Relaxed structures: Pnma PdSi(101) on Fm-3m Au(111)

3 cells of PdSi(101) on 12 of Au(111), with [10-1] along [01-1]; the film is strained by +4.9% and −1.6% in the plane and −0.6% along its normal. The learned potential PET-MAD placed the film on the substrate, for up to three pairs of terminations. DFT then relaxed up to 6 Å on each side of the interface, with the rest of the substrate held and the rest of the film rigid, and the same atoms of each slab alone.

The interface (60 Au, 36 Pd and 36 Si atoms), relaxed in r2SCAN+rVV10:
132
Lattice="-4.361 -7.5535 0 8.722 -5.0357 0 0 0 35.84" pbc="T T F"
Au 4.363 -10.913 6.798
Au 0.001 -8.396 6.798
Au 2.909 -8.396 6.798
Au 5.816 -8.396 6.798
Au -1.452 -5.878 6.798
Au 1.455 -5.878 6.798
Au 4.363 -5.878 6.798
Au 7.27 -5.878 6.798
Au 0.001 -3.36 6.798
Au 2.909 -3.36 6.798
Au 5.816 -3.36 6.798
Au 1.455 -0.842 6.798
Au 2.907 -10.075 9.226
Au -1.453 -7.558 9.226
Au 1.454 -7.558 9.226
Au 4.361 -7.558 9.226
Au -2.907 -5.04 9.226
Au 0 -5.04 9.226
Au 2.907 -5.04 9.226
Au 5.815 -5.04 9.226
Au -1.454 -2.522 9.226
Au 1.454 -2.522 9.226
Au 4.361 -2.522 9.226
Au 0 -0.004 9.226
Au 1.454 -9.232 11.597
Au 4.361 -9.232 11.597
Au -2.907 -6.714 11.597
Au 0 -6.714 11.597
Au 2.907 -6.714 11.597
Au 5.815 -6.714 11.597
Au -1.454 -4.196 11.597
Au 1.454 -4.196 11.597
Au 4.361 -4.196 11.597
Au 7.268 -4.196 11.597
Au 0 -1.679 11.597
Au 2.907 -1.679 11.597
Au 1.453 -10.879 13.942
Au 4.334 -10.925 13.919
Au -2.882 -8.35 13.911
Au 2.974 -8.397 13.943
Au -0.076 -3.402 13.933
Au 2.94 -3.383 13.915
Au -0.022 -8.36 13.975
Au 5.809 -8.31 13.963
Au -1.462 -5.894 14.022
Au 4.324 -5.857 14.02
Au 7.287 -5.9 14.021
Au 1.449 -5.837 13.984
Au 1.428 -2.532 16.069
Au 5.664 -9.942 16.205
Au 1.614 -7.596 16.203
Au -0.059 -9.977 16.301
Au -4.27 -7.546 16.31
Au 5.847 -4.952 16.282
Au 2.865 -10.089 16.362
Au -0.086 -5.146 16.444
Au 4.483 -7.29 16.519
Au 2.701 -5.005 16.59
Au -1.357 -2.657 16.582
Au -1.462 -7.555 16.788
Pd 3.685 -8.747 18.643
Pd 7.295 -5.726 18.623
Pd 4.458 -4.081 18.614
Si 2.428 -10.89 18.684
Si -0.514 -9.172 18.652
Si -3.333 -7.554 18.651
Pd 0.738 -7.007 18.655
Pd -2.082 -5.38 18.654
Pd 1.498 -2.469 18.724
Si 4.923 -6.577 19.027
Si 2.048 -4.914 19.068
Si -0.916 -3.193 19.05
Si 5.411 -9.124 20.184
Si 2.481 -7.439 20.177
Si -0.393 -5.708 20.229
Si 7.872 -4.81 20.747
Si 4.982 -3.141 20.746
Si 2.068 -1.453 20.774
Pd 2.976 -9.954 21.041
Pd 0.07 -8.287 21.039
Pd 6.59 -7.009 21.014
Pd -2.85 -6.603 21.039
Pd 3.724 -5.354 21.008
Pd 0.793 -3.659 21.09
Pd 5.381 -9.152 22.589
Pd 2.472 -7.471 22.585
Pd -0.435 -5.796 22.608
Pd 6.099 -4.543 22.562
Pd 3.208 -2.868 22.566
Pd 0.272 -1.171 22.568
Si 4.853 -6.707 22.806
Si 1.964 -5.029 22.801
Si -0.971 -3.334 22.803
Si 2.981 -9.967 23.402
Si 0.073 -8.289 23.402
Si -2.834 -6.61 23.402
Si 7.806 -4.937 24.301
Si 4.899 -3.258 24.301
Si 1.991 -1.58 24.301
Si 5.936 -8.191 24.872
Si 3.028 -6.512 24.872
Si 0.121 -4.833 24.872
Pd 4.679 -10.377 25.12
Pd 1.772 -8.698 25.12
Pd -1.135 -7.02 25.12
Pd 5.405 -5.748 25.113
Pd 2.497 -4.069 25.113
Pd -0.41 -2.391 25.113
Pd 4.158 -7.915 26.618
Pd 1.251 -6.237 26.618
Pd 7.796 -4.965 26.646
Pd -1.656 -4.558 26.618
Pd 4.889 -3.287 26.646
Pd 1.981 -1.608 26.646
Si 2.874 -10.139 26.948
Si -0.034 -8.46 26.948
Si -2.941 -6.782 26.948
Si 5.346 -5.869 27.532
Si 2.438 -4.191 27.532
Si -0.469 -2.512 27.532
Si 5.826 -8.385 28.545
Si 2.918 -6.706 28.545
Si 0.011 -5.028 28.545
Si 3.949 -11.629 29
Si 1.042 -9.951 29
Pd 3.406 -9.205 29.038
Si -1.865 -8.272 29
Pd 0.499 -7.527 29.038
Pd -2.408 -5.848 29.038
Pd 7.072 -6.235 29.053
Pd 4.164 -4.556 29.053
Pd 1.257 -2.878 29.053

The strained slab of Pnma PdSi(101) alone (36 Pd and 36 Si atoms), relaxed in r2SCAN+rVV10:
72
Lattice="-4.361 -7.5535 0 8.722 -5.0357 0 0 0 24" pbc="T T F"
Si 2.47 -10.851 6.843
Si -0.435 -9.173 6.843
Pd 3.722 -8.683 6.8
Si -3.344 -7.495 6.844
Pd 0.815 -7.005 6.8
Pd 7.377 -5.707 6.769
Pd -2.092 -5.327 6.799
Pd 4.471 -4.03 6.769
Pd 1.566 -2.351 6.769
Si 4.965 -6.533 7.258
Si 2.057 -4.854 7.258
Si -0.85 -3.175 7.258
Si 5.45 -9.05 8.309
Si 2.542 -7.371 8.309
Si -0.366 -5.692 8.308
Si 7.905 -4.796 8.885
Si 4.998 -3.119 8.885
Si 2.091 -1.438 8.885
Pd 2.979 -9.973 9.203
Pd 0.074 -8.295 9.203
Pd 6.642 -6.988 9.21
Pd -2.835 -6.615 9.203
Pd 3.732 -5.308 9.21
Pd 0.824 -3.629 9.21
Pd 5.38 -9.171 10.743
Pd 2.474 -7.493 10.743
Pd -0.434 -5.815 10.743
Pd 6.103 -4.556 10.749
Pd 3.194 -2.877 10.749
Pd 0.288 -1.198 10.75
Si 4.854 -6.725 10.954
Si 1.947 -5.046 10.954
Si -0.961 -3.368 10.955
Si 2.982 -9.985 11.551
Si 0.074 -8.307 11.551
Si -2.833 -6.628 11.551
Si 7.807 -4.955 12.45
Si 4.9 -3.276 12.45
Si 1.992 -1.598 12.45
Si 5.937 -8.209 13.021
Si 3.029 -6.53 13.021
Si 0.122 -4.852 13.021
Pd 4.681 -10.395 13.27
Pd 1.773 -8.717 13.27
Pd -1.134 -7.038 13.27
Pd 5.406 -5.766 13.263
Pd 2.499 -4.088 13.263
Pd -0.409 -2.409 13.263
Pd 4.159 -7.933 14.768
Pd 1.252 -6.255 14.768
Pd 7.797 -4.983 14.795
Pd -1.655 -4.576 14.768
Pd 4.89 -3.305 14.795
Pd 1.983 -1.626 14.795
Si 2.875 -10.157 15.097
Si -0.032 -8.479 15.097
Si -2.94 -6.8 15.097
Si 5.347 -5.887 15.681
Si 2.439 -4.209 15.681
Si -0.468 -2.53 15.681
Si 5.827 -8.403 16.694
Si 2.919 -6.725 16.694
Si 0.012 -5.046 16.694
Si 3.951 -11.647 17.15
Si 1.043 -9.969 17.15
Si -1.864 -8.29 17.15
Pd 3.408 -9.223 17.187
Pd 0.5 -7.545 17.187
Pd 7.073 -6.253 17.203
Pd -2.407 -5.866 17.187
Pd 4.165 -4.575 17.203
Pd 1.258 -2.896 17.203
